Relaxed structures from a DFT study of these cases:
- Si on In's site with added H near the interface of amorphous Al2O3 on bixbyite In2O3(001)
- Si on In's site near the interface of amorphous Al2O3 on bixbyite In2O3(001)

They can include metastable forms and reference structures, such as a clean host or a free molecule. Learned potentials proposed many of the starting structures, and made any amorphous part.

A periodic cell (Al44HIn47O138Si, charge +2), relaxed in r2SCAN:
231
Lattice="10.1571 0 0 0 10.1571 0 0 0 26.5713" pbc="T T T"
O 9.599 3.228 -0.002
O 6.477 4.019 0.146
O 1.964 4.546 0.286
O 3.869 9.484 0.351
In 2.677 7.777 0.933
In 0.206 9.833 1.045
In 7.871 2.695 1.107
In 0.069 4.973 1.061
In 7.581 7.752 1.119
In 5.285 0.581 1.23
In 2.693 2.793 1.218
In 5.324 5.429 1.242
O 9.306 1.236 2.092
O 6.29 9.095 2.129
O 1.176 6.429 2.155
O 4.18 4.044 2.254
O 3.983 6.792 2.338
O 1.698 9.162 2.412
O 3.647 1.34 2.546
O 8.733 4.132 2.501
O 6.772 6.337 2.531
O 9.049 8.648 2.472
O 6.489 1.744 2.626
O 1.366 3.618 2.69
In 7.801 0.113 3.286
In 2.628 5.241 3.3
In 0.447 7.744 3.631
In 5.496 7.757 3.645
In 4.894 2.671 3.745
In 9.956 2.672 3.66
In 2.64 0.153 3.962
In 7.766 5.219 4.053
O 8.696 1.268 4.841
O 6.402 3.686 4.832
O 9.085 6.79 4.839
O 3.982 8.72 4.756
O 1.314 1.701 4.852
O 3.613 4.13 4.943
O 1.699 6.316 4.913
O 6.771 9.193 4.856
O 1.228 9.081 5.188
O 4.069 1.337 5.284
O 9.185 4.014 5.314
O 6.286 6.438 5.256
In 0.089 0.434 6.132
In 2.668 2.693 6.225
In 7.708 2.671 6.195
In 5.16 4.907 6.23
In 0.125 5.573 6.239
In 2.653 7.769 6.187
In 7.724 7.775 6.191
In 5.201 9.957 6.178
O 6.272 1.358 7.206
O 4.052 6.433 7.23
O 9.154 9.093 7.178
O 1.228 4.033 7.375
O 1.702 1.2 7.538
O 3.623 9.192 7.543
O 9.041 1.634 7.57
O 6.711 4.12 7.555
O 8.72 6.384 7.637
O 6.386 8.734 7.625
O 1.304 6.83 7.659
O 3.925 3.68 7.765
In 7.691 0.135 8.396
In 2.601 5.292 8.476
In 0.433 2.512 8.615
In 4.838 7.794 8.734
In 5.526 2.711 8.786
In 9.951 7.825 8.756
In 7.644 5.3 9.037
In 2.705 0.177 9.09
O 8.997 3.587 9.581
O 6.398 6.861 9.875
O 1.318 8.813 9.916
O 8.708 9.197 9.947
O 6.793 1.315 9.95
O 3.956 1.773 9.976
H 9.802 4.062 9.951
O 3.575 6.366 9.992
O 1.21 1.468 10.326
O 6.406 4.097 10.336
O 4.109 9.172 10.308
O 1.039 4.594 10.378
O 9.264 6.413 10.492
In 5.2 0.578 11.343
In 7.823 2.765 11.263
In 5.223 5.615 11.306
In 2.706 7.884 11.304
In 7.685 7.858 11.333
In 0.101 10.046 11.321
Si 0.064 5.41 11.431
In 2.622 2.646 11.471
O 4.103 4.043 12.125
O 9.125 4.515 12.318
O 6.262 9.18 12.268
O 9.192 1.513 12.372
O 1.04 6.383 12.359
O 6.457 1.908 12.625
O 6.791 6.368 12.606
O 3.972 6.885 12.689
O 9.08 8.865 12.664
O 1.673 9.187 12.669
O 3.667 1.276 12.859
O 1.544 3.55 12.982
In 2.717 5.26 13.415
In 7.637 0.2 13.491
In 4.93 2.758 13.886
In 0.381 7.811 13.864
In 10.106 2.719 13.965
In 5.5 7.745 13.978
In 7.918 5.359 14.122
In 2.593 0.057 14.326
O 3.951 4.354 14.811
O 8.906 7.034 14.857
O 6.974 8.977 14.901
O 6.771 3.6 15.042
O 4.181 9.041 15.019
O 1.091 1.369 15.109
O 5.855 1.245 15.165
O 8.713 1.164 15.193
O 9.382 4.222 15.218
O 6.171 6.175 15.249
O 2.131 6.306 15.21
O 1.144 8.915 15.472
Al 7.283 2.034 15.791
Al 7.991 8.093 15.977
Al 4.832 0.146 16.09
Al 0.012 0.174 16.135
O 3.4 1.197 16.224
Al 6.058 4.756 16.244
O 1.626 3.857 16.338
Al 3.096 4.918 16.29
Al 1.96 2.09 16.749
Al 0.075 4.772 16.682
Al 1.694 7.289 16.685
O 9.15 9.071 16.929
O 4.671 4.085 17.115
O 0.125 6.494 17.159
O 7.503 4.872 17.37
O 7.075 7.599 17.374
O 7.314 2.074 17.544
O 0.67 1.08 17.551
O 2.87 6.113 17.619
O 5.613 9.901 17.579
O 1.474 8.49 18.03
O 9.796 3.915 18.261
O 2.478 2.81 18.439
Al 8.025 3.467 18.423
Al 7.608 6.308 18.412
Al 9.878 8.144 18.384
Al 4.206 3.21 18.57
Al 5.871 8.293 18.599
Al 6.531 0.818 18.724
O 4.152 7.995 18.961
Al 0.772 0.714 19.299
Al 1.115 3.602 19.346
O 5.031 1.815 19.373
Al 3.369 6.221 19.402
O 6.228 6.598 19.407
O 8.927 6.945 19.447
Al 2.617 8.723 19.36
O 6.828 9.414 19.613
O 9.753 9.543 19.614
O 6.957 3.931 19.717
O 4.304 4.575 19.659
O 2.478 0.28 19.759
O 7.739 1.464 20.018
O 0.32 2.215 20.168
O 1.891 4.896 20.24
O 2.125 7.333 20.303
Al 5.962 5.332 20.612
Al 8.248 9.844 20.671
Al 3.96 1.02 20.78
Al 6.519 2.579 20.916
O 4.311 6.274 21.216
Al 8.588 6.79 21.263
Al 3.72 4.248 21.431
O 3.124 2.487 21.51
Al 9.297 2.285 21.578
Al 1.678 6.173 21.641
O 5.566 1.232 21.729
O 7.326 5.69 21.75
O 5.475 3.951 21.789
O 7.92 8.379 21.801
O 3.758 9.507 21.771
O 9.192 0.552 22.014
O 10.071 6.123 22.007
O 7.786 2.96 22.104
Al 4.008 7.729 22.199
O 0.176 3.402 22.517
O 2.519 4.687 22.693
Al 1.856 2.871 22.827
O 1.508 0.989 22.949
O 2.416 7.361 22.863
Al 6.957 4.24 23.091
Al 2.949 0.006 23.2
Al 6.96 8.299 23.341
Al 0.021 0.087 23.401
Al 9.972 4.965 23.409
Al 5.749 1.193 23.477
O 5.235 7.744 23.497
O 0.122 8.582 23.956
O 6.917 10.026 23.978
O 4.125 0.931 24.123
O 6.183 2.736 24.168
O 8.449 4.674 24.178
O 6.132 5.389 24.181
O 7.961 7.38 24.441
Al 1.767 7.716 24.531
O 1.679 3.169 24.615
O 0.865 5.891 24.572
O 2.504 9.363 24.657
O 9.503 1.064 24.784
Al 4.845 6.378 24.888
Al 2.34 4.89 25.166
O 4.123 4.605 25.339
Al 7.505 5.801 25.256
Al 7.936 0.357 25.372
Al 9.462 7.777 25.391
O 3.145 6.827 25.452
Al 0.476 2.263 25.568
Al 5.28 3.28 25.573
Al 3.235 0.483 25.744
O 6.031 6.744 26.299
O 0.883 8.082 26.335
O 8.618 9.15 26.311
O 4.226 2.019 26.436
O 1.598 1.182 26.532
O 6.954 1.167 26.525
O 8.797 6.341 26.549

A periodic cell (Al44HIn47O138Si), relaxed in r2SCAN:
231
Lattice="10.1571 0 0 0 10.1571 0 0 0 26.5713" pbc="T T T"
O 6.491 4.052 0.109
O 1.96 4.533 0.265
O 3.878 9.491 0.34
In 2.671 7.792 0.948
In 7.873 2.715 1.113
In 0.084 4.978 1.086
In 7.599 7.774 1.134
In 0.207 9.853 1.059
In 5.285 0.596 1.245
In 2.703 2.808 1.233
In 5.347 5.452 1.26
O 9.312 1.267 2.09
O 1.191 6.464 2.139
O 6.308 9.121 2.119
O 4.193 4.059 2.233
O 4 6.815 2.324
O 1.713 9.197 2.402
O 3.655 1.364 2.54
O 8.73 4.16 2.482
O 6.789 6.366 2.517
O 9.067 8.684 2.457
O 6.495 1.772 2.616
O 1.361 3.661 2.672
In 7.822 0.154 3.315
In 2.643 5.276 3.316
In 0.47 7.795 3.647
In 9.964 2.712 3.682
In 5.503 7.797 3.655
In 4.904 2.706 3.766
In 2.641 0.2 3.988
In 7.782 5.261 4.06
O 3.988 8.772 4.737
O 6.422 3.725 4.821
O 9.094 6.847 4.809
O 6.774 9.239 4.841
O 8.726 1.312 4.872
O 1.335 1.762 4.851
O 3.627 4.174 4.925
O 1.714 6.385 4.888
O 6.303 6.483 5.231
O 1.228 9.157 5.203
O 4.072 1.386 5.285
O 9.204 4.07 5.279
In 0.137 0.554 6.223
In 7.742 2.731 6.216
In 5.181 4.956 6.23
In 0.144 5.63 6.231
In 2.666 7.829 6.195
In 7.74 7.833 6.187
In 5.212 10.014 6.19
In 2.665 2.752 6.257
O 6.304 1.405 7.194
O 4.077 6.493 7.204
O 9.162 9.191 7.17
O 1.237 4.114 7.334
O 6.748 4.166 7.544
O 3.63 9.261 7.53
O 1.667 1.351 7.613
O 8.729 6.442 7.581
O 1.334 6.883 7.649
O 6.406 8.791 7.614
O 9.06 1.802 7.681
O 3.966 3.728 7.735
In 7.727 0.202 8.403
In 2.639 5.322 8.465
In 4.868 7.844 8.727
In 9.966 7.882 8.716
In 5.544 2.74 8.775
In 0.414 2.768 8.794
In 7.7 5.315 9.024
In 2.68 0.224 9.082
O 6.44 6.871 9.849
O 9.15 3.938 9.91
O 1.321 8.849 9.889
O 8.711 9.216 9.946
O 6.816 1.336 9.962
O 3.984 1.786 9.953
O 3.647 6.391 9.961
O 6.392 4.092 10.32
O 1.374 4.457 10.342
O 4.091 9.182 10.302
O 1.197 1.486 10.387
O 9.348 6.445 10.374
Si 10.145 5.153 11.048
In 7.848 2.78 11.249
In 2.67 7.827 11.239
In 5.2 0.565 11.315
In 5.245 5.614 11.263
In 7.712 7.845 11.293
In 0.105 10.04 11.313
In 2.642 2.693 11.382
O 4.069 4.058 12.135
O 1.081 6.236 12.193
O 9.279 4.478 12.349
O 6.254 9.148 12.264
O 9.171 1.474 12.441
O 6.453 1.892 12.622
O 6.845 6.324 12.575
H 0.718 3.982 12.716
O 4.018 6.908 12.668
O 9.08 8.823 12.659
O 1.666 9.107 12.662
O 3.615 1.293 12.863
O 1.466 3.474 13.107
In 2.755 5.325 13.36
In 7.625 0.153 13.46
In 0.38 7.667 13.736
In 4.925 2.736 13.854
In 5.532 7.726 13.943
In 9.985 2.51 14.131
In 7.957 5.306 14.073
In 2.598 10.127 14.27
O 3.908 4.317 14.786
O 8.937 6.963 14.866
O 6.996 8.937 14.902
O 4.175 8.989 15.039
O 6.771 3.539 15.058
O 5.824 1.192 15.168
O 1.117 1.251 15.161
O 6.189 6.132 15.221
O 2.087 6.221 15.202
O 8.697 1.085 15.268
O 9.368 4.15 15.253
O 1.124 8.789 15.446
Al 7.241 1.966 15.807
Al 8.002 8.023 15.96
Al 4.807 0.102 16.102
Al 0.049 0.045 16.167
Al 6.054 4.72 16.215
O 3.405 1.151 16.308
Al 3.065 4.874 16.26
O 1.613 3.787 16.372
Al 1.657 7.268 16.629
Al 0.073 4.725 16.691
Al 1.957 2.019 16.782
O 9.148 8.988 16.957
O 4.661 4.052 17.099
O 0.12 6.441 17.191
O 7.483 4.837 17.375
O 7.063 7.557 17.363
O 0.658 1.013 17.578
O 7.288 2.032 17.562
O 2.854 6.081 17.592
O 5.61 9.859 17.587
O 1.467 8.455 18.015
O 9.777 3.87 18.273
Al 8.004 3.437 18.412
Al 7.596 6.272 18.404
Al 9.883 8.073 18.395
O 2.469 2.759 18.468
Al 4.197 3.173 18.549
Al 5.866 8.256 18.586
Al 6.519 0.778 18.732
O 4.146 7.954 18.951
Al 0.759 0.664 19.32
Al 1.1 3.56 19.345
Al 2.613 8.688 19.335
O 5.021 1.784 19.377
Al 3.338 6.179 19.37
O 6.222 6.567 19.406
O 8.911 6.899 19.455
O 4.291 4.543 19.643
O 6.821 9.372 19.617
O 9.751 9.486 19.636
O 6.945 3.892 19.717
O 2.47 0.237 19.764
O 7.727 1.42 20.035
O 0.311 2.172 20.177
O 1.873 4.874 20.214
O 2.111 7.304 20.287
Al 5.948 5.301 20.603
Al 8.241 9.806 20.676
Al 3.948 0.995 20.777
Al 6.505 2.549 20.917
O 4.296 6.243 21.21
Al 8.573 6.76 21.266
Al 3.708 4.226 21.414
O 3.112 2.464 21.501
Al 9.278 2.255 21.576
Al 1.669 6.151 21.634
O 5.553 1.21 21.733
O 7.316 5.654 21.739
O 5.459 3.925 21.78
O 7.907 8.349 21.805
O 3.754 9.486 21.771
O 9.182 0.523 22.019
O 10.062 6.1 22.001
O 7.771 2.934 22.105
Al 3.999 7.705 22.191
O 0.159 3.382 22.502
O 2.498 4.669 22.659
Al 1.841 2.854 22.813
O 1.504 0.971 22.934
O 2.404 7.348 22.852
Al 6.951 4.226 23.09
Al 2.946 10.147 23.198
Al 0.019 0.076 23.407
Al 9.966 4.945 23.41
Al 6.952 8.287 23.351
Al 5.742 1.183 23.481
O 5.228 7.734 23.483
O 0.115 8.569 23.946
O 6.913 10.019 23.978
O 4.116 0.924 24.115
O 6.174 2.73 24.16
O 8.441 4.661 24.173
O 6.131 5.387 24.164
O 7.958 7.365 24.437
Al 1.761 7.707 24.536
O 1.667 3.163 24.591
O 0.865 5.875 24.554
O 2.5 9.356 24.654
O 9.503 1.069 24.774
Al 4.838 6.359 24.885
Al 2.335 4.886 25.158
O 4.112 4.589 25.285
Al 7.492 5.785 25.273
Al 7.935 0.367 25.373
O 3.141 6.813 25.436
Al 9.454 7.774 25.394
Al 0.476 2.27 25.571
Al 5.279 3.284 25.57
Al 3.232 0.488 25.746
O 6.022 6.742 26.28
O 0.884 8.077 26.314
O 8.618 9.159 26.296
O 4.227 2.027 26.425
O 1.6 1.186 26.516
O 6.951 1.193 26.51
O 8.796 6.347 26.545
O 9.597 3.243 26.555

A periodic cell (Al44HIn47O138Si, charge +2), relaxed in r2SCAN:
231
Lattice="10.1571 0 0 0 10.1571 0 0 0 26.5713" pbc="T T T"
O 9.65 3.247 0.002
O 6.51 4.05 0.136
O 2.01 4.545 0.309
O 3.914 9.511 0.361
In 2.72 7.806 0.942
In 7.915 2.727 1.112
In 0.114 4.996 1.079
In 7.628 7.79 1.131
In 0.247 9.864 1.057
In 5.335 0.61 1.241
In 2.738 2.8 1.241
In 5.386 5.462 1.268
O 9.356 1.272 2.121
O 6.345 9.133 2.142
O 4.235 4.066 2.241
O 1.222 6.465 2.156
O 4.036 6.825 2.346
O 1.748 9.201 2.42
O 8.776 4.165 2.496
O 6.828 6.377 2.538
O 9.098 8.69 2.482
O 3.703 1.367 2.556
O 6.546 1.776 2.638
O 1.412 3.651 2.701
In 7.864 0.16 3.321
In 2.682 5.277 3.299
In 0.505 7.8 3.642
In 10.005 2.71 3.679
In 5.545 7.801 3.653
In 4.954 2.708 3.754
In 2.687 0.192 3.978
In 7.832 5.266 4.056
O 6.48 3.713 4.838
O 4.037 8.77 4.759
O 8.773 1.309 4.913
O 1.375 1.744 4.854
O 3.676 4.178 4.912
O 1.758 6.383 4.893
O 9.142 6.854 4.851
O 6.82 9.243 4.864
O 6.364 6.483 5.247
O 1.265 9.156 5.219
O 4.128 1.376 5.288
O 9.239 4.074 5.289
In 0.186 0.557 6.231
In 2.716 2.737 6.212
In 7.811 2.733 6.237
In 5.255 4.932 6.192
In 0.191 5.624 6.222
In 2.692 7.83 6.179
In 7.776 7.842 6.196
In 5.257 10.008 6.195
O 6.371 1.395 7.204
O 4.148 6.494 7.16
O 9.202 9.202 7.194
O 1.289 4.091 7.262
O 3.649 9.246 7.539
O 1.732 1.336 7.609
O 4.079 3.69 7.646
O 6.819 4.158 7.573
O 8.759 6.437 7.638
O 6.434 8.786 7.639
O 1.358 6.864 7.652
O 9.123 1.839 7.763
In 2.768 5.297 8.315
In 7.77 0.203 8.416
In 4.854 7.847 8.729
In 9.963 7.86 8.726
In 0.557 2.749 8.811
In 5.581 2.713 8.775
In 7.638 5.373 9.049
In 2.679 0.18 9.096
O 4.033 1.722 9.937
O 2.071 4.028 9.941
O 3.612 6.388 9.932
O 6.33 6.862 9.877
O 1.297 8.767 9.903
O 6.843 1.326 9.972
O 8.687 9.168 9.956
O 9.465 3.952 10.153
O 6.456 4.09 10.321
O 4.067 9.159 10.321
O 1.219 1.342 10.375
O 8.976 6.395 10.513
H 1.735 4.704 10.559
In 2.67 7.81 11.243
In 5.192 0.552 11.333
In 7.799 2.732 11.312
Si 9.696 5.153 11.325
In 5.155 5.567 11.302
In 7.575 7.866 11.342
In 0.063 9.985 11.336
In 2.679 2.528 11.455
O 0.928 5.877 11.841
O 4.118 3.966 12.192
O 6.188 9.158 12.294
O 9.133 1.437 12.404
O 8.787 4.446 12.504
O 6.41 1.864 12.648
O 6.646 6.38 12.643
O 3.825 6.785 12.688
O 9.019 8.795 12.676
O 1.599 9.02 12.667
O 3.631 1.178 12.881
O 1.432 3.409 12.881
In 2.537 5.151 13.364
In 7.569 0.142 13.519
In 0.293 7.695 13.847
In 4.864 2.716 13.897
In 10.028 2.663 13.979
In 5.38 7.674 13.984
In 7.752 5.328 14.194
In 2.499 10.126 14.314
O 3.769 4.289 14.817
O 1.66 6.401 14.87
O 8.766 7.003 14.856
O 6.849 8.934 14.932
O 4.074 8.954 15.041
O 1.012 1.312 15.116
O 6.642 3.554 15.093
O 8.627 1.103 15.226
O 5.771 1.189 15.172
O 9.25 4.13 15.242
O 6.004 6.106 15.296
O 1.016 8.895 15.475
Al 7.192 1.985 15.801
Al 7.904 8.069 15.991
Al 4.762 0.067 16.088
Al 10.077 0.127 16.142
O 3.324 1.119 16.217
O 1.515 3.771 16.314
Al 5.991 4.71 16.318
Al 3.077 4.628 16.374
Al 1.528 7.249 16.534
Al 1.878 1.99 16.733
Al 10.121 4.704 16.664
O 9.067 9.03 16.959
O 0.014 6.425 17.129
O 4.612 3.974 17.169
O 7.433 4.83 17.403
O 2.752 6.047 17.371
O 7.018 7.531 17.384
O 7.215 2.028 17.55
O 0.616 1.002 17.57
O 5.537 9.845 17.595
O 1.431 8.361 18.017
O 9.698 3.822 18.229
O 2.419 2.783 18.406
Al 7.942 3.399 18.438
Al 7.595 6.269 18.437
Al 9.831 8.11 18.389
Al 5.827 8.224 18.6
Al 6.467 0.767 18.727
Al 4.138 3.156 18.666
O 4.099 7.829 18.817
Al 3.105 6.1 19.207
Al 0.759 0.66 19.321
Al 1.019 3.568 19.286
Al 2.636 8.671 19.286
O 4.981 1.763 19.399
O 6.248 6.589 19.469
O 8.92 6.914 19.462
O 6.778 9.374 19.619
O 9.731 9.5 19.628
O 2.477 0.215 19.74
O 6.888 3.904 19.728
O 4.157 4.596 19.683
O 7.708 1.434 19.996
O 1.672 5.019 19.981
O 0.32 2.176 20.174
O 2.23 7.32 20.329
Al 5.987 5.363 20.693
Al 8.217 9.821 20.671
Al 3.974 0.983 20.816
Al 6.535 2.553 20.941
Al 8.6 6.784 21.281
O 4.451 6.177 21.44
O 3.167 2.491 21.514
Al 3.824 4.287 21.511
Al 9.319 2.259 21.596
Al 1.666 6.176 21.607
O 5.593 1.204 21.749
O 5.526 3.905 21.809
O 7.391 5.642 21.779
O 7.904 8.364 21.813
O 3.786 9.487 21.786
O 9.199 0.525 22.009
O 10.085 6.14 22.028
O 7.812 2.928 22.112
Al 4.036 7.691 22.231
O 0.177 3.389 22.516
O 2.431 4.692 22.517
Al 1.863 2.868 22.785
O 1.534 0.979 22.932
O 2.427 7.352 22.87
Al 7.016 4.224 23.117
Al 2.975 10.149 23.213
Al 0.044 0.084 23.398
Al 10.015 4.963 23.419
Al 6.977 8.309 23.377
Al 5.777 1.19 23.496
O 5.252 7.778 23.557
O 0.15 8.585 23.965
O 6.953 10.038 24.001
O 4.147 0.936 24.128
O 6.225 2.733 24.182
O 8.498 4.668 24.202
O 6.182 5.393 24.189
O 7.994 7.388 24.46
Al 1.797 7.718 24.542
O 1.712 3.205 24.578
O 0.91 5.889 24.582
O 2.531 9.367 24.675
O 9.544 1.084 24.776
Al 4.884 6.389 24.888
O 4.135 4.606 25.248
Al 2.364 4.913 25.21
Al 7.544 5.804 25.277
Al 7.98 0.386 25.381
Al 9.493 7.797 25.407
O 3.178 6.83 25.479
Al 0.521 2.29 25.556
Al 5.307 3.307 25.566
Al 3.273 0.5 25.751
O 6.064 6.756 26.306
O 0.916 8.098 26.345
O 8.66 9.179 26.319
O 4.267 2.043 26.438
O 1.639 1.209 26.525
O 7.005 1.194 26.54
O 8.836 6.361 26.565

A periodic cell (Al44HIn47O138Si, charge +2), relaxed in r2SCAN:
231
Lattice="10.1571 0 0 0 10.1571 0 0 0 26.5713" pbc="T T T"
O 6.48 4.038 0.138
O 1.97 4.548 0.299
O 3.873 9.498 0.359
In 2.676 7.797 0.948
In 7.875 2.713 1.113
In 0.076 4.985 1.082
In 7.591 7.773 1.129
In 0.208 9.854 1.058
In 5.289 0.601 1.243
In 2.699 2.803 1.238
In 5.337 5.447 1.258
O 9.311 1.263 2.101
O 6.301 9.119 2.13
O 1.18 6.458 2.159
O 4.184 4.063 2.257
O 3.991 6.814 2.341
O 1.703 9.194 2.424
O 8.73 4.156 2.497
O 6.779 6.365 2.529
O 9.056 8.68 2.472
O 3.651 1.361 2.558
O 6.489 1.768 2.631
O 1.364 3.645 2.695
In 7.812 0.146 3.306
In 2.631 5.269 3.312
In 0.457 7.79 3.645
In 5.495 7.792 3.648
In 9.953 2.704 3.677
In 4.892 2.698 3.766
In 2.63 0.196 3.988
In 7.768 5.251 4.056
O 6.405 3.718 4.83
O 9.084 6.836 4.823
O 3.983 8.763 4.755
O 8.707 1.306 4.865
O 1.317 1.753 4.872
O 3.609 4.167 4.948
O 1.703 6.372 4.906
O 6.766 9.231 4.856
O 6.285 6.474 5.243
O 1.221 9.147 5.219
O 4.053 1.381 5.306
O 9.184 4.06 5.3
In 0.113 0.536 6.205
In 7.724 2.718 6.211
In 5.163 4.946 6.226
In 0.126 5.622 6.23
In 2.655 7.819 6.191
In 7.721 7.812 6.187
In 5.199 10.001 6.181
In 2.643 2.747 6.26
O 6.28 1.396 7.198
O 4.062 6.482 7.216
O 9.146 9.161 7.168
O 1.217 4.109 7.35
O 6.705 4.153 7.544
O 3.618 9.248 7.546
O 1.648 1.349 7.634
O 9.053 1.734 7.63
O 8.707 6.424 7.598
O 6.39 8.78 7.622
O 1.319 6.882 7.655
O 3.928 3.722 7.762
In 7.708 0.188 8.385
In 2.614 5.326 8.461
In 4.86 7.83 8.725
In 9.95 7.878 8.706
In 0.367 2.748 8.778
In 5.519 2.734 8.767
In 7.7 5.262 9.034
In 2.67 0.226 9.081
O 8.956 3.699 9.738
O 6.438 6.857 9.85
O 6.756 1.29 9.945
O 1.316 8.848 9.893
O 8.71 9.223 9.946
O 3.956 1.791 9.968
O 3.622 6.401 9.965
O 6.323 4.082 10.331
O 1.283 4.491 10.308
O 9.347 6.423 10.343
O 4.094 9.193 10.302
O 1.189 1.488 10.401
In 7.817 2.74 11.192
Si 0.127 5.351 11.162
In 5.187 0.572 11.326
In 5.225 5.621 11.266
In 7.709 7.847 11.287
In 2.696 7.87 11.259
In 0.112 10.03 11.324
In 2.628 2.685 11.404
O 1.136 6.333 12.142
O 4.027 4.079 12.159
O 9.344 4.551 12.287
O 6.263 9.158 12.255
O 9.159 1.481 12.428
O 6.45 1.906 12.605
O 6.847 6.324 12.559
H 0.658 3.951 12.66
O 4.024 6.906 12.665
O 9.099 8.809 12.65
O 1.681 9.146 12.669
O 3.618 1.314 12.865
O 1.442 3.498 13.068
In 2.744 5.345 13.412
In 7.632 0.153 13.458
In 0.426 7.7 13.82
In 4.926 2.755 13.863
In 5.531 7.731 13.953
In 9.969 2.528 14.121
In 7.956 5.346 14.073
In 2.588 0.007 14.31
O 3.891 4.346 14.82
O 8.91 7.01 14.848
O 6.983 8.958 14.903
O 6.766 3.547 15.036
O 1.854 6.413 14.994
O 4.173 8.992 15.016
O 5.81 1.204 15.145
O 8.681 1.104 15.241
O 1.094 1.309 15.159
O 9.367 4.182 15.206
O 6.177 6.117 15.2
O 1.112 8.901 15.467
Al 7.225 1.972 15.801
Al 8 8.056 15.97
Al 4.813 0.096 16.09
Al 0.03 0.085 16.184
O 3.389 1.146 16.247
Al 6.097 4.726 16.232
O 1.612 3.805 16.328
Al 3.155 4.716 16.381
Al 1.645 7.27 16.599
Al 0.063 4.738 16.671
Al 1.948 2.022 16.77
O 9.138 9.016 16.966
O 4.716 3.993 17.115
O 0.115 6.447 17.164
O 7.06 7.542 17.346
O 7.516 4.835 17.368
O 7.286 2.035 17.548
O 2.869 6.077 17.484
O 0.664 1.032 17.586
O 5.614 9.86 17.573
O 1.478 8.437 18.001
O 9.79 3.858 18.239
O 2.493 2.797 18.419
Al 8.019 3.421 18.421
Al 7.621 6.276 18.405
Al 9.893 8.094 18.404
Al 4.232 3.15 18.595
Al 5.873 8.245 18.581
Al 6.529 0.77 18.729
O 4.145 7.926 18.905
Al 0.772 0.675 19.336
Al 1.108 3.574 19.327
Al 2.63 8.695 19.317
O 5.031 1.758 19.381
Al 3.319 6.175 19.355
O 6.242 6.568 19.399
O 8.93 6.91 19.451
O 4.293 4.552 19.637
O 6.834 9.367 19.604
O 9.767 9.497 19.635
O 2.489 0.246 19.747
O 6.946 3.894 19.708
O 7.738 1.427 20.014
O 1.866 4.922 20.144
O 0.332 2.193 20.175
O 2.132 7.324 20.284
Al 5.969 5.318 20.611
Al 8.251 9.814 20.677
Al 3.97 0.989 20.795
Al 6.533 2.552 20.925
O 4.316 6.247 21.211
Al 8.592 6.772 21.27
Al 3.746 4.236 21.427
O 3.134 2.475 21.493
Al 9.31 2.269 21.593
Al 1.682 6.163 21.623
O 5.577 1.216 21.739
O 7.336 5.663 21.742
O 5.486 3.931 21.78
O 7.919 8.36 21.806
O 3.769 9.493 21.774
O 9.202 0.533 22.013
O 10.08 6.111 22.003
O 7.797 2.943 22.104
Al 4.014 7.707 22.194
O 0.181 3.394 22.513
O 2.498 4.679 22.619
Al 1.863 2.867 22.817
O 1.52 0.982 22.941
O 2.42 7.352 22.853
Al 6.973 4.232 23.098
Al 2.958 10.15 23.206
Al 0.032 0.083 23.409
Al 9.989 4.959 23.414
Al 6.964 8.296 23.353
Al 5.755 1.188 23.489
O 5.24 7.737 23.492
O 0.129 8.577 23.957
O 6.925 10.025 23.984
O 4.127 0.931 24.124
O 6.189 2.736 24.167
O 8.462 4.673 24.178
O 6.146 5.389 24.176
O 7.97 7.378 24.446
Al 1.774 7.711 24.533
O 1.684 3.184 24.602
O 0.883 5.887 24.567
O 2.51 9.36 24.662
O 9.513 1.074 24.779
Al 4.852 6.37 24.889
Al 2.344 4.901 25.192
O 4.121 4.6 25.299
Al 7.512 5.799 25.267
Al 7.945 0.371 25.377
Al 9.467 7.786 25.401
O 3.151 6.823 25.456
Al 0.484 2.279 25.569
Al 5.283 3.287 25.572
Al 3.237 0.492 25.751
O 6.034 6.746 26.295
O 0.89 8.09 26.336
O 8.626 9.164 26.311
O 4.229 2.031 26.438
O 1.603 1.195 26.528
O 6.959 1.186 26.524
O 9.606 3.245 26.569
O 8.803 6.352 26.554
